Relaxed surfaces of KCa2Ta3O10 (P-1)

Miller indices refer to the conventional cell with roughly a = 7.7 Å, b = 7.7 Å, c = 15.1 Å, alpha = 89.5°, beta = 97.4°, gamma = 90.0°. A slab's termination, or an adsorbate's site, needn't be the most stable one. Unless it was free, the lattice is the bulk crystal's, which may come from another functional.

A (010) slab (16 Ca, 8 K, 80 O and 24 Ta atoms), relaxed in r2SCAN with the first 57 atoms held:
128
Lattice="7.7214 0 0 -1.9308 14.9469 0 0 0 31.5423" pbc="T T F"
O -0.136 6.021 12.171
O 3.995 6.021 12.187
O 2.226 13.048 12.157
O 5.494 13.048 12.157
O 0 14.73 12.42
Ca 1.929 2.149 13.618
Ca -0.001 12.637 13.74
O 4.31 0.354 13.805
O 7.272 0.353 13.805
O 0.075 3.592 13.829
O 3.786 3.587 13.831
K 1.932 7.247 13.764
O 1.821 10.859 13.792
O 5.898 10.862 13.797
K 5.793 7.219 13.856
Ca 3.861 12.789 13.854
Ca 5.792 2.26 14.026
O 1.93 0.481 15.393
O -1.609 13.091 15.386
O 1.608 13.092 15.382
O 3.692 6.049 15.47
O 0.165 6.056 15.464
O 5.792 4.076 15.584
Ta 0 0.03 15.73
Ta 3.861 0.03 15.73
Ta 0.025 4.306 15.709
Ta 3.835 4.303 15.713
Ta 1.956 10.705 15.747
O 3.862 11.325 15.661
O 1.929 3.682 15.799
Ta 5.766 10.701 15.751
O -0.001 10.931 15.877
O 2.099 8.958 15.991
O 5.625 8.951 15.996
O 4.182 1.916 16.078
O 7.4 1.916 16.075
O 3.86 14.526 16.067
Ca -0.001 12.747 17.434
Ca 1.929 2.218 17.606
K -0.002 7.788 17.605
O 2.004 11.42 17.629
O 5.716 11.415 17.631
Ca 5.792 2.371 17.72
O -0.107 4.145 17.663
O 3.969 4.148 17.668
K 3.858 7.76 17.696
O -1.482 14.654 17.655
O 1.481 14.653 17.655
Ca 3.862 12.858 17.843
O 5.791 0.277 19.04
O 0.296 1.959 19.303
O 3.565 1.959 19.304
O 1.795 8.986 19.273
O 5.926 8.986 19.289
O 0 11.368 19.445
Ta 1.915 10.739 19.518
Ta 5.806 10.737 19.524
O 5.775 3.977 7.587
O 1.937 3.929 7.732
Ta -0.022 4.424 8.081
Ta 3.875 4.447 8.119
O 0.007 6.156 8.085
O 3.849 6.177 8.222
O -0.152 3.909 9.832
O 4.007 3.872 9.848
O 1.951 11.479 10.01
O 5.77 11.477 10.011
Ca -0.001 12.78 10.022
O -1.421 14.799 10.033
O 1.423 14.802 10.034
Ca 1.935 1.713 10.135
K -0.014 7.788 10.19
K 3.875 7.943 10.322
Ca 3.861 12.676 10.293
Ca 5.79 2.151 10.371
O 5.791 0.154 11.322
O 1.81 8.925 11.506
O 5.914 8.93 11.523
O 0.181 1.991 11.641
O 3.675 1.987 11.654
O 1.93 4.054 11.721
Ta 1.906 10.704 11.788
Ta 5.815 10.706 11.793
O 0.001 11.33 11.826
O 5.79 3.752 11.931
O 3.859 10.936 11.898
Ta 1.933 14.893 11.891
Ta 5.788 14.893 11.888
Ta 0.007 4.245 12.027
Ta 3.853 4.243 12.033
O 1.931 4.057 19.488
O 3.861 10.961 19.593
Ta -0.01 0.099 19.653
Ta 3.87 0.1 19.653
O 5.79 3.676 19.673
Ta 0.004 4.281 19.759
Ta 3.857 4.283 19.762
O -0.109 6.066 19.952
O 3.967 6.071 19.96
O 2.24 13.11 19.967
O 5.485 13.108 19.98
O -0.001 14.729 19.975
Ca 1.93 2.159 21.373
K 1.922 7.101 21.369
K 5.798 7.269 21.414
O 4.122 0.696 21.497
O 7.459 0.697 21.497
O 0.072 3.613 21.517
O 3.789 3.612 21.518
O 1.786 10.799 21.48
O 5.932 10.765 21.495
Ca 0.001 12.731 21.504
Ca 5.792 2.477 21.728
Ca 3.853 12.511 21.676
O -0.002 14.876 22.723
O 3.86 14.386 22.992
O 1.725 12.744 23.213
O 5.996 12.744 23.232
Ta 1.925 14.654 23.276
Ta 5.793 14.66 23.275
O 2.025 8.784 23.376
Ta 1.896 10.536 23.363
Ta 5.828 10.557 23.386
O 5.688 8.81 23.5
O 3.854 10.965 23.584
O 0.008 10.707 23.868
O 3.883 0.63 24.749
O -0.029 0.656 24.734
